Relaxed crystal structures

Rb2BaTi2O6 (I4/mmm), relaxed in r2SCAN:
{"group": "I4/mmm", "cell": {"a": 3.92, "c": 22.923}, "sites": [["Ba", "2a", 0, 0, 0], ["Rb", "4e", 0, 0, 0.1909], ["Ti", "4e", 0, 0, 0.398], ["O", "4e", 0, 0, 0.323], ["O", "8g", 0, 0.5, 0.0812]]}

Rb2SrTi2O6 (I4/mmm), relaxed in r2SCAN:
{"group": "I4/mmm", "cell": {"a": 3.893, "c": 22.196}, "sites": [["Sr", "2a", 0, 0, 0], ["Rb", "4e", 0, 0, 0.1897], ["Ti", "4e", 0, 0, 0.404], ["O", "4e", 0, 0, 0.3263], ["O", "8g", 0, 0.5, 0.0744]]}

Cs2SrTi2O6 (I4/mmm), relaxed in r2SCAN:
{"group": "I4/mmm", "cell": {"a": 3.911, "c": 24.056}, "sites": [["Sr", "2a", 0, 0, 0], ["Cs", "4e", 0, 0, 0.1882], ["Ti", "4e", 0, 0, 0.4122], ["O", "4e", 0, 0, 0.3405], ["O", "8g", 0, 0.5, 0.0683]]}

Rb2SrV2O6 (I4/mmm), relaxed in r2SCAN:
{"group": "I4/mmm", "cell": {"a": 3.885, "c": 21.761}, "sites": [["Sr", "2a", 0, 0, 0], ["Rb", "4e", 0, 0, 0.1848], ["V", "4e", 0, 0, 0.4025], ["O", "4e", 0, 0, 0.326], ["O", "8g", 0, 0.5, 0.0759]]}

Cs2BaHf2O6 (I4/mmm), relaxed in r2SCAN:
{"group": "I4/mmm", "cell": {"a": 4.082, "c": 25.024}, "sites": [["Ba", "2a", 0, 0, 0], ["Cs", "4e", 0, 0, 0.1952], ["Hf", "4e", 0, 0, 0.4056], ["O", "4e", 0, 0, 0.3305], ["O", "8g", 0, 0.5, 0.0726]]}

Cs2PbHf2O6 (I4/mmm), relaxed in r2SCAN:
{"group": "I4/mmm", "cell": {"a": 4.07, "c": 24.559}, "sites": [["Pb", "2a", 0, 0, 0], ["Cs", "4e", 0, 0, 0.1941], ["Hf", "4e", 0, 0, 0.4096], ["O", "4e", 0, 0, 0.3331], ["O", "8g", 0, 0.5, 0.069]]}

Cs2BaSn2O6 (I4/mmm), relaxed in r2SCAN:
{"group": "I4/mmm", "cell": {"a": 4.005, "c": 26.009}, "sites": [["Ba", "2a", 0, 0, 0], ["Cs", "4e", 0, 0, 0.1971], ["Sn", "4e", 0, 0, 0.4041], ["O", "4e", 0, 0, 0.3302], ["O", "8g", 0, 0.5, 0.071]]}

Rb2BaSn2O6 (I4/mmm), relaxed in r2SCAN:
{"group": "I4/mmm", "cell": {"a": 3.988, "c": 24.302}, "sites": [["Ba", "2a", 0, 0, 0], ["Rb", "4e", 0, 0, 0.1991], ["Sn", "4e", 0, 0, 0.3968], ["O", "4e", 0, 0, 0.3177], ["O", "8g", 0, 0.5, 0.0763]]}

Tl2SrTi2O6 (I4/mmm), relaxed in PBEsol:
{"group": "I4/mmm", "cell": {"a": 3.782, "c": 23.529}, "sites": [["Sr", "2a", 0, 0, 0], ["Tl", "4e", 0, 0, 0.1931], ["Ti", "4e", 0, 0, 0.4074], ["O", "4e", 0, 0, 0.3329], ["O", "8g", 0, 0.5, 0.0701]]}

Rb2PbTi2O6 (I4/mmm), relaxed in r2SCAN:
{"group": "I4/mmm", "cell": {"a": 3.903, "c": 22.44}, "sites": [["Pb", "2a", 0, 0, 0], ["Rb", "4e", 0, 0, 0.1903], ["Ti", "4e", 0, 0, 0.4021], ["O", "4e", 0, 0, 0.3253], ["O", "8g", 0, 0.5, 0.0776]]}

Cs2PbHf2O6 (P21/c), relaxed in r2SCAN:
{"group": "P2_1/a", "cell": {"a": 5.833, "b": 10.058, "c": 7.318, "beta": 103.34}, "sites": [["Pb", "2a", 0, 0, 0], ["Hf", "4e", 0.0036, 0.3333, 0.0093], ["Cs", "4e", 0.2669, 0.1284, 0.491], ["O", "4e", 0.4352, -0.0024, 0.1577], ["O", "4e", 0.8541, 0.1954, 0.1691], ["O", "4e", 0.8464, 0.8033, 0.1488]]}

Cs2PbHf2O6 (P21), relaxed in r2SCAN:
{"group": "P2_1", "cell": {"a": 5.826, "b": 10.057, "c": 7.248, "beta": 101.93}, "sites": [["Pb", "2a", 0.7734, 0, 0.0462], ["Hf", "2a", 0.743, 0.335, 0.0004], ["Hf", "2a", 0.7365, 0.668, 0.9832], ["Cs", "2a", 0.0267, 0.1757, 0.5054], ["Cs", "2a", 0.5239, 0.9304, 0.5353], ["O", "2a", 0.2002, 0.9993, 0.1763], ["O", "2a", 0.337, 0.0046, 0.8591], ["O", "2a", 0.5959, 0.2144, 0.1819], ["O", "2a", 0.898, 0.8256, 0.8522], ["O", "2a", 0.5905, 0.7903, 0.162], ["O", "2a", 0.9051, 0.1794, 0.8705]]}

Cs2PbHf2O6 (R3), relaxed in r2SCAN:
{"group": "R3", "cell": {"a": 5.709, "c": 22.778}, "sites": [["Cs", "3a", 0, 0, 0], ["Cs", "3a", 0, 0, 0.3986], ["Pb", "3a", 0, 0, 0.5923], ["Hf", "3a", 0, 0, 0.1673], ["Hf", "3a", 0, 0, 0.8283], ["O", "9b", 0.0037, 0.3542, 0.5506], ["O", "9b", 0.1079, 0.7693, 0.7822]]}
